Relaxed surfaces of Hf5B8Hg2 (P-3m1)

Miller indices refer to the conventional cell with roughly a = 3.1 Å, c = 21.1 Å. A slab's termination, or an adsorbate's site, needn't be the most stable one. Unless it was free, the lattice is the bulk crystal's, which may come from another functional.

A (11-24) slab (56 B, 35 Hf and 14 Hg atoms), relaxed in r2SCAN with the first 37 atoms held:
105
Lattice="5.4707 0 0 0 21.9869 0 0 0 25.1075" pbc="T T F"
Hg 4.559 8.442 10.684
B 1.824 4.076 11.023
B 3.647 4.087 11.026
Hf 2.735 20.626 11.041
B 1.824 15.178 11.056
B 3.647 15.189 11.059
Hg 0.912 10.823 11.398
B 0.912 0.301 11.54
B 4.559 0.299 11.539
Hf 0 5.681 11.505
Hf 0 16.848 11.557
Hf 2.735 1.963 12.038
Hf 2.735 13.13 12.09
B 1.824 18.509 12.055
B 3.647 18.511 12.056
Hg 1.824 7.988 12.197
B 0.912 3.633 12.539
B 4.559 3.622 12.536
B 0.912 14.735 12.572
B 4.559 14.724 12.568
Hf 0 20.172 12.554
Hg 3.647 10.369 12.911
Hf 2.735 5.227 13.017
Hf 2.735 16.395 13.069
B 1.824 21.833 13.052
B 3.647 21.835 13.052
Hf 0 1.509 13.551
Hf 0 12.676 13.603
B 0.912 18.058 13.568
B 4.559 18.056 13.568
Hg 4.559 7.534 13.709
B 1.824 3.168 14.049
B 3.647 3.179 14.052
B 1.824 14.271 14.081
B 3.647 14.281 14.084
Hf 2.735 19.718 14.066
Hg 0.912 9.915 14.424
Hg 4.849 9.251 7.506
Hf 0 3.323 7.608
Hf 0.03 14.763 7.567
B 0.788 19.908 7.73
B 4.685 19.905 7.732
B 1.83 4.859 8.028
B 3.641 4.879 8.025
Hf 2.734 21.56 8.048
Hg 0.903 11.891 8.13
B 1.842 16.083 8.092
B 3.626 16.075 8.088
Hf 0.004 6.384 8.29
Hf 5.465 17.758 8.495
B 0.886 1.263 8.574
B 4.584 1.262 8.573
Hg 2.036 8.827 8.75
Hf 2.734 2.838 9.005
B 1.847 19.435 8.983
B 3.622 19.433 8.98
Hf 2.747 14.082 9.05
B 0.898 4.502 9.531
B 4.566 4.491 9.526
Hf 0 21.155 9.549
Hg 3.628 11.303 9.633
B 0.914 15.672 9.578
B 4.561 15.665 9.574
Hf 2.723 6.109 9.868
B 1.824 0.751 10.026
B 3.646 0.753 10.025
Hf 2.737 17.309 10.013
B 0.906 18.977 10.537
B 4.565 18.977 10.538
Hf 5.47 2.418 10.56
Hf 5.459 13.593 10.554
Hf 0.001 15.939 14.547
Hf 0.012 4.765 14.553
B 0.906 21.367 14.569
B 4.565 21.367 14.571
Hf 2.734 1.048 15.095
B 1.825 17.604 15.082
B 3.647 17.606 15.082
Hf 2.748 12.248 15.239
B 0.91 2.692 15.534
B 4.556 2.685 15.53
Hg 1.843 7.055 15.474
B 0.905 13.866 15.581
B 4.573 13.855 15.577
Hf 0 19.189 15.559
Hf 2.724 4.275 16.057
Hf 2.737 15.519 16.102
B 1.849 20.911 16.128
B 3.624 20.909 16.124
Hg 3.435 9.53 16.358
B 0.887 17.095 16.535
B 4.584 17.094 16.534
Hf 0.005 0.599 16.612
Hf 5.467 11.973 16.818
B 1.845 2.282 17.02
B 3.629 2.274 17.016
Hg 4.567 6.466 16.978
B 1.829 13.478 17.082
B 3.64 13.498 17.08
Hf 2.737 18.784 17.059
B 0.786 20.439 17.375
B 4.683 20.436 17.378
Hf 5.441 3.594 17.54
Hf 0 15.034 17.5
Hg 0.621 9.106 17.602

A (11-25) slab (56 B, 35 Hf and 14 Hg atoms), relaxed in r2SCAN with the first 51 atoms held:
105
Lattice="5.4707 0 0 2.7354 22.4916 0 0 0 28.7019" pbc="T T F"
Hf 2.735 11.616 11.936
B 4.559 20.788 12.002
B 6.383 20.79 12.003
Hf 2.735 3.668 12.329
B 3.647 16.987 12.264
B 7.294 16.985 12.263
B 4.559 13.174 12.52
B 6.383 13.185 12.524
Hg 3.647 8.806 12.569
Hf 2.735 22.414 12.612
Hf 5.471 18.611 12.872
Hf 2.735 14.807 13.133
B 1.824 1.545 13.22
B 3.647 1.555 13.224
Hg 4.559 5.924 13.175
Hf 5.471 11.061 13.415
B 3.647 20.236 13.482
B 7.294 20.234 13.481
B 4.559 16.431 13.742
B 6.383 16.433 13.742
Hf 5.471 3.114 13.808
Hg 6.383 8.251 14.048
B 1.824 12.62 13.999
B 3.647 12.63 14.003
Hf 5.471 21.86 14.09
Hf 2.735 18.056 14.351
Hf 5.471 14.252 14.611
B 0.912 1.001 14.703
B 4.559 0.99 14.699
Hg 1.824 5.369 14.654
Hf 2.735 10.507 14.894
B 4.559 19.679 14.96
B 6.383 19.681 14.96
B 3.647 15.878 15.221
B 7.294 15.876 15.22
Hf 2.735 2.559 15.287
Hg 3.647 7.697 15.527
B 4.559 12.065 15.478
B 6.383 12.076 15.482
Hf 2.735 21.305 15.569
Hf 5.471 17.502 15.83
Hg 4.559 4.815 16.133
Hf 2.735 13.698 16.09
B 1.824 0.436 16.177
B 3.647 0.446 16.181
Hf 5.471 9.952 16.372
B 3.647 19.127 16.439
B 7.294 19.125 16.438
B 4.559 15.322 16.699
B 6.383 15.324 16.7
Hf 5.471 2.005 16.766
Hf 5.491 13.632 7.532
Hg 6.399 10.759 7.98
B 3.629 14.888 8.143
B 1.847 14.893 8.154
Hf 5.47 16.581 8.713
Hf 2.759 12.835 8.971
Hg 3.705 10.007 9.443
B 3.608 18.108 9.387
B 7.338 18.103 9.387
B 4.57 14.382 9.599
B 6.383 14.381 9.603
Hf 5.472 19.756 9.89
Hf 2.739 15.965 10.164
Hf 5.46 12.214 10.421
B 3.603 21.335 10.612
B 7.34 21.334 10.61
B 4.568 17.585 10.795
B 6.377 17.584 10.794
Hg 6.419 9.333 10.945
Hf 2.739 0.493 11.125
B 1.823 13.757 11.052
B 3.65 13.762 11.052
Hg 1.848 6.417 11.33
Hf 2.736 19.188 11.382
Hf 5.473 15.381 11.677
B 0.887 2.135 11.831
B 4.585 2.129 11.834
B 1.849 11.485 16.871
B 3.621 11.492 16.868
Hf 5.469 20.731 17.025
Hf 2.735 16.924 17.32
Hg 0.888 7.204 17.372
Hf 5.467 13.128 17.577
B 3.647 22.355 17.65
B 7.292 22.35 17.65
Hg 1.787 4.287 17.757
B 4.564 18.528 17.908
B 6.374 18.527 17.907
B 1.868 14.777 18.09
B 3.601 14.779 18.092
Hf 2.747 1.407 18.28
Hf 2.732 20.147 18.538
Hf 5.47 16.356 18.812
B 4.558 21.731 19.099
B 6.372 21.73 19.102
Hg 4.501 3.614 19.259
B 3.604 18.009 19.314
B 7.334 18.005 19.315
Hf 5.447 0.785 19.73
Hf 5.471 19.531 19.989
B 3.623 21.219 20.547
B 7.312 21.224 20.558
Hg 1.807 2.862 20.721
Hf 5.451 22.48 21.17
